Relaxed surfaces of In3Ga5O12 (Ia-3d)

Miller indices refer to the conventional cell with roughly a = 12.3 Å. A slab's termination, or an adsorbate's site, needn't be the most stable one. Unless it was free, the lattice is the bulk crystal's, which may come from another functional.

A (100) slab (40 Ga, 24 In and 96 O atoms), relaxed in r2SCAN with the first 68 atoms held:
160
Lattice="12.1089 0 0 0 12.1089 0 0 0 26.4489" pbc="T T F"
O 10.276 0.304 11.03
O 1.833 5.75 11.03
O 7.887 6.359 11.03
O 4.222 11.805 11.03
O 0.681 1.833 11.407
O 11.428 4.222 11.407
O 5.374 7.887 11.407
O 6.735 10.276 11.407
Ga 0 0 11.711
Ga 6.054 0 11.711
In 3.027 1.514 11.711
Ga 9.082 1.514 11.711
Ga 3.027 4.541 11.711
In 9.082 4.541 11.711
Ga 0 6.054 11.711
Ga 6.054 6.054 11.711
In 3.027 7.568 11.711
Ga 9.082 7.568 11.711
Ga 3.027 10.595 11.711
In 9.082 10.595 11.711
O 5.374 1.833 12.015
O 6.735 4.222 12.015
O 0.681 7.887 12.015
O 11.428 10.276 12.015
O 7.887 0.304 12.391
O 4.222 5.75 12.391
O 10.276 6.359 12.391
O 1.833 11.805 12.391
O 9.762 2.723 12.905
O 2.347 3.331 12.905
O 8.401 8.777 12.905
O 3.708 9.386 12.905
In 0 3.027 13.224
Ga 6.054 3.027 13.224
Ga 0 9.082 13.224
In 6.054 9.082 13.224
O 11.805 0.681 13.544
O 0.304 5.374 13.544
O 6.359 6.735 13.544
O 5.75 11.428 13.544
O 3.331 1.194 14.057
O 8.777 4.86 14.057
O 2.723 7.249 14.057
O 9.386 10.915 14.057
O 7.249 2.347 14.434
O 4.86 3.708 14.434
O 10.915 8.401 14.434
O 1.194 9.762 14.434
In 1.514 0 14.738
Ga 4.541 0 14.738
In 7.568 0 14.738
Ga 10.595 0 14.738
Ga 3.027 3.027 14.738
Ga 9.082 3.027 14.738
Ga 1.514 6.054 14.738
In 4.541 6.054 14.738
Ga 7.568 6.054 14.738
In 10.595 6.054 14.738
Ga 3.027 9.082 14.738
Ga 9.082 9.082 14.738
O 1.194 2.347 15.042
O 10.915 3.708 15.042
O 4.86 8.401 15.042
O 7.249 9.762 15.042
O 9.386 1.194 15.419
O 2.723 4.86 15.419
O 8.777 7.249 15.419
O 3.331 10.915 15.419
O 0.442 1.07 7.179
O 6.219 0.344 7.311
Ga 6.399 2.167 7.361
In 0.126 3.071 7.379
O 11.945 5.117 7.411
O 6.063 6.256 7.378
O 7.743 3.292 7.49
O 3.207 4.912 8.033
O 9.47 7.254 7.994
O 2.738 10.883 8.017
O 9.03 1.011 8.16
Ga 1.554 0.147 8.346
O 5.072 2.875 8.335
O 1.345 8.244 8.37
O 10.858 9.853 8.435
Ga 10.642 5.939 8.477
Ga 4.699 5.972 8.486
Ga 7.57 12.105 8.647
Ga 9.065 2.911 8.728
In 7.625 6.255 8.673
Ga 3.215 3.168 8.766
In 1.61 6.161 8.761
Ga 9.207 8.966 8.827
Ga 2.998 9.104 8.788
In 4.533 11.885 8.776
In 10.599 11.91 8.837
O 2.968 1.278 8.876
O 10.898 2.549 8.949
O 4.823 9.801 9.02
O 1.345 3.52 9.055
O 7.43 8.359 9.114
O 9.293 4.815 9.156
O 3.581 7.267 9.28
O 8.587 10.787 9.354
O 0.41 11.719 9.733
O 11.78 6.607 9.805
O 6.346 0.672 9.872
O 5.739 5.255 9.913
In 0.027 8.948 9.937
Ga 6.091 9.056 10.11
Ga 0.021 3.036 10.221
In 5.996 3.107 10.286
O 8.329 2.726 10.491
O 3.708 3.261 10.585
O 9.876 8.763 10.605
O 2.312 9.369 10.564
O 5.866 0.505 15.867
O 6.311 5.385 15.857
O 0.243 6.797 15.907
O 11.788 11.276 16.016
In 0.027 9.015 16.179
Ga 6.026 9.13 16.215
O 3.834 2.563 16.449
Ga 12.083 2.994 16.371
In 5.965 3.144 16.431
O 8.473 3.574 16.526
O 2.282 8.915 16.715
O 9.557 9.318 16.761
O 1.957 0.445 16.957
O 4.164 6.566 17.054
O 0.668 4.382 17.275
O 11.323 1.612 17.374
O 6.534 7.81 17.405
O 5.613 10.4 17.491
Ga 0.237 0.148 17.615
Ga 5.96 5.926 17.629
O 8.032 11.86 17.624
Ga 6.06 0.222 17.698
In 8.898 1.74 17.721
O 10.329 5.963 17.678
Ga 0.115 6.091 17.715
In 8.788 7.517 17.667
In 3.129 10.713 17.691
In 2.955 4.538 17.75
Ga 3.165 1.639 17.903
Ga 2.989 7.655 17.921
O 6.721 1.915 17.956
O 5.121 4.374 18.069
Ga 9.056 4.55 18.072
O 11.831 8.27 18.171
Ga 8.971 10.429 18.181
O 4.271 0.228 18.417
O 7.745 5.837 18.391
O 1.816 6.37 18.485
O 1.087 10.932 18.71
O 2.492 2.908 18.921
O 3.895 8.917 19.016
Ga 11.82 9.817 19.036
O 9.486 3.146 19.072
In 5.965 9.039 19.053
O 10.477 10.972 19.064
O 8.025 9.144 19.192

A (110) slab (40 Ga, 24 In and 96 O atoms), relaxed in r2SCAN with the first 84 atoms held:
160
Lattice="10.4866 0 0 -3.4955 9.8868 0 0 0 31.4645" pbc="T T F"
Ga 1.748 2.472 11.451
Ga 6.991 2.472 11.451
Ga 0 7.415 11.451
Ga 5.243 7.415 11.451
O 1.258 0.573 11.717
O 0.49 9.314 11.717
O 7.832 4.122 12.147
O 4.402 5.765 12.147
O 5.364 3.249 12.266
O 6.87 6.637 12.266
In 9.613 0.618 12.521
O 0.121 2.789 12.532
Ga -0.874 4.325 12.521
Ga 2.622 5.561 12.521
O 1.627 7.098 12.532
In 2.622 9.269 12.521
O 7.481 1.292 12.962
O 4.754 8.595 12.962
O 2.589 2.25 13.228
O -0.841 7.637 13.228
In 2.622 0 13.592
Ga 4.369 2.472 13.592
In 6.117 4.943 13.592
Ga -2.622 7.415 13.592
O 4.754 0.719 13.955
O -3.006 9.168 13.955
O -0.472 4.875 14.221
O 2.22 5.012 14.221
O 9.646 1.428 14.651
Ga 7.865 1.854 14.662
In 0.874 3.09 14.662
In 0.874 6.797 14.662
Ga 4.369 8.033 14.662
O 2.589 8.459 14.651
O 4.771 3.669 14.917
O 7.463 6.218 14.917
O 7.463 3.6 15.036
O 4.771 6.286 15.036
O 1.627 1.094 15.466
O 0.121 8.792 15.466
Ga 0 0 15.732
Ga 5.243 0 15.732
Ga -1.748 4.943 15.732
Ga 3.496 4.943 15.732
O 6.87 1.094 15.998
O 5.364 8.792 15.998
O 2.22 3.6 16.429
O -0.472 6.286 16.429
O -0.472 3.669 16.547
O 2.22 6.218 16.547
O 4.402 1.428 16.813
Ga 2.622 1.854 16.803
In 6.117 3.09 16.803
In 6.117 6.797 16.803
Ga -0.874 8.033 16.803
O -2.655 8.459 16.813
O 4.771 4.875 17.243
O 7.463 5.012 17.243
O 9.997 0.719 17.51
O 2.237 9.168 17.51
In 7.865 0 17.873
Ga -0.874 2.472 17.873
In 0.874 4.943 17.873
Ga 2.622 7.415 17.873
O 7.832 2.25 18.236
O 4.402 7.637 18.236
O 2.237 1.292 18.502
O -0.49 8.595 18.502
In 4.369 0.618 18.943
O 5.364 2.789 18.932
Ga 4.369 4.325 18.943
Ga 7.865 5.561 18.943
O 6.87 7.098 18.932
In -2.622 9.269 18.943
O 0.121 3.249 19.199
O 1.627 6.637 19.199
O 2.589 4.122 19.317
O -0.841 5.765 19.317
O 6.501 0.573 19.747
O 5.733 9.314 19.747
Ga 1.748 2.472 20.013
Ga 6.991 2.472 20.013
Ga 0 7.415 20.013
Ga 5.243 7.415 20.013
O -1.367 7.638 6.582
O 6.79 4.996 7.013
Ga 7.969 6.411 7.196
O 6.821 1.726 7.377
O 6.293 7.38 7.61
O 1.462 3.88 7.65
Ga 6.682 3.401 7.95
O 9.741 1.248 8.067
Ga 5.334 5.805 8.165
O 3.612 8.894 8.227
In 1.411 1.99 8.272
In -0.468 8.179 8.303
In 5.689 9.182 8.356
Ga 6.156 0.553 8.522
O 5.009 3.857 8.532
O -1.381 5.742 8.582
O 3.569 5.976 8.749
O 0.913 9.781 8.659
O -1.866 9.877 8.721
In 0.645 4.978 9.198
Ga 2.864 7.538 9.297
Ga 9.171 2.31 9.458
O 7.718 3.492 9.539
O 1.046 7.098 9.482
O 0.372 2.92 9.943
O 5.918 5.959 9.996
O 3.098 2.158 10.179
Ga 4.125 0.68 10.329
O -1.482 7.775 10.335
O 5.931 1.183 10.395
In 4.242 4.336 10.366
In 7.942 5.647 10.394
O 6.227 8.815 10.437
Ga -2.491 9.278 10.355
O 8.563 1.395 10.864
O 3.522 8.138 10.874
O 2.246 4.401 11.141
O -0.463 5.527 11.193
O 7.489 4.401 20.324
O 4.78 5.527 20.272
O 3.32 1.395 20.601
O -1.721 8.138 20.59
O 0.983 8.815 21.028
Ga 9.369 0.68 21.136
O 0.688 1.183 21.069
In -1.001 4.336 21.099
In 2.699 5.647 21.07
O 3.761 7.775 21.13
Ga 2.752 9.278 21.109
O 8.342 2.158 21.286
O 5.615 2.92 21.522
O 0.675 5.959 21.468
O 2.475 3.492 21.925
Ga 3.928 2.31 22.006
O 6.289 7.098 21.983
Ga -2.38 7.538 22.168
In 5.889 4.978 22.267
O -1.675 5.976 22.715
O 3.377 9.877 22.743
O 6.156 9.781 22.806
Ga 0.913 0.553 22.942
O -0.235 3.857 22.933
O 3.863 5.742 22.883
In 0.446 9.182 23.109
In 6.655 1.99 23.192
In 4.775 8.179 23.162
O -1.631 8.894 23.238
Ga 0.091 5.805 23.299
O 4.498 1.248 23.398
Ga 1.439 3.401 23.514
O 6.705 3.88 23.814
O 1.05 7.38 23.855
O 1.578 1.726 24.087
Ga 2.725 6.411 24.268
O 1.547 4.996 24.452
O 3.877 7.638 24.883

A (100) slab (40 Ga, 24 In and 96 O atoms), relaxed in r2SCAN with the first 84 atoms held:
160
Lattice="12.1089 0 0 0 12.1089 0 0 0 28.8675" pbc="T T F"
Ga 0 3.027 11.407
In 6.054 3.027 11.407
In 0 9.082 11.407
Ga 6.054 9.082 11.407
O 3.708 2.723 11.726
O 8.401 3.331 11.726
O 2.347 8.777 11.726
O 9.762 9.386 11.726
O 1.833 0.304 12.24
O 10.276 5.75 12.24
O 4.222 6.359 12.24
O 7.887 11.805 12.24
O 11.428 1.833 12.616
O 0.681 4.222 12.616
O 6.735 7.887 12.616
O 5.374 10.276 12.616
Ga 0 0 12.92
Ga 6.054 0 12.92
Ga 3.027 1.514 12.92
In 9.082 1.514 12.92
In 3.027 4.541 12.92
Ga 9.082 4.541 12.92
Ga 0 6.054 12.92
Ga 6.054 6.054 12.92
Ga 3.027 7.568 12.92
In 9.082 7.568 12.92
In 3.027 10.595 12.92
Ga 9.082 10.595 12.92
O 6.735 1.833 13.224
O 5.374 4.222 13.224
O 11.428 7.887 13.224
O 0.681 10.276 13.224
O 4.222 0.304 13.601
O 7.887 5.75 13.601
O 1.833 6.359 13.601
O 10.276 11.805 13.601
O 2.347 2.723 14.114
O 9.762 3.331 14.114
O 3.708 8.777 14.114
O 8.401 9.386 14.114
In 0 3.027 14.434
Ga 6.054 3.027 14.434
Ga 0 9.082 14.434
In 6.054 9.082 14.434
O 0.304 0.681 14.753
O 11.805 5.374 14.753
O 5.75 6.735 14.753
O 6.359 11.428 14.753
O 8.777 1.194 15.267
O 3.331 4.86 15.267
O 9.386 7.249 15.267
O 2.723 10.915 15.267
O 4.86 2.347 15.643
O 7.249 3.708 15.643
O 1.194 8.401 15.643
O 10.915 9.762 15.643
Ga 1.514 0 15.947
In 4.541 0 15.947
Ga 7.568 0 15.947
In 10.595 0 15.947
Ga 3.027 3.027 15.947
Ga 9.082 3.027 15.947
In 1.514 6.054 15.947
Ga 4.541 6.054 15.947
In 7.568 6.054 15.947
Ga 10.595 6.054 15.947
Ga 3.027 9.082 15.947
Ga 9.082 9.082 15.947
O 10.915 2.347 16.252
O 1.194 3.708 16.252
O 7.249 8.401 16.252
O 4.86 9.762 16.252
O 2.723 1.194 16.628
O 9.386 4.86 16.628
O 3.331 7.249 16.628
O 8.777 10.915 16.628
O 6.359 0.681 17.142
O 5.75 5.374 17.142
O 11.805 6.735 17.142
O 0.304 11.428 17.142
Ga 0 3.027 17.461
In 6.054 3.027 17.461
In 0 9.082 17.461
Ga 6.054 9.082 17.461
O 0.518 7.483 7.645
O 11.591 10.68 7.645
Ga 0 9.082 8.186
In 0 3.027 8.595
O 6.272 6.425 8.554
O 5.837 11.738 8.554
O 0.067 0.987 8.732
O 12.042 5.067 8.732
Ga 1.115 6.5 9.035
Ga 10.994 11.663 9.035
O 3.118 1.083 9.289
O 8.991 4.971 9.289
O 2.81 6.964 9.422
O 9.299 11.199 9.422
O 10.729 8.553 9.45
O 1.38 9.611 9.45
O 7.62 2.048 9.66
O 4.489 4.006 9.66
Ga 7.526 6.073 9.736
Ga 4.582 12.09 9.736
In 4.699 6.135 9.809
In 7.41 12.029 9.809
Ga 3.2 2.8 9.923
Ga 8.909 3.255 9.923
In 10.51 6.328 9.938
In 1.598 11.835 9.938
Ga 3.067 8.878 10.001
Ga 9.041 9.286 10.001
O 10.722 2.972 10.176
O 1.387 3.082 10.176
O 4.793 8.319 10.331
O 7.316 9.844 10.331
O 8.677 7.338 10.515
O 3.432 10.825 10.515
O 0.264 6.843 10.869
O 11.845 11.32 10.869
O 5.612 0.769 11.134
O 6.497 5.286 11.134
O 8.256 2.731 17.735
O 3.853 3.324 17.735
O 9.774 8.754 17.909
O 2.334 9.41 17.909
O 7.826 6.357 18.354
O 4.283 11.806 18.354
O 0.653 1.677 18.463
O 11.456 4.377 18.463
O 5.501 7.793 18.662
O 6.608 10.37 18.662
Ga 6.109 0.182 18.905
In 2.922 1.74 18.86
In 9.187 4.314 18.86
Ga 6 5.873 18.905
Ga 11.864 6.066 18.972
In 3.137 7.598 18.962
In 8.972 10.565 18.962
Ga 0.245 12.097 18.972
Ga 8.987 7.525 19.141
Ga 3.121 10.639 19.141
O 1.112 7.234 19.265
O 10.997 10.929 19.265
O 5.414 1.794 19.504
O 6.695 4.261 19.504
O 7.946 0.137 19.659
O 4.163 5.917 19.659
O 10.188 6.294 19.716
O 1.921 11.87 19.716
O 9.872 2.8 20.102
O 2.237 3.254 20.102
O 8.124 8.819 20.23
O 3.985 9.344 20.23
In 6.054 9.082 20.261
Ga 8.533 1.729 20.406
Ga 3.576 4.326 20.406
Ga 6.054 3.027 20.834
O 7.349 2.127 21.667
O 4.76 3.928 21.667
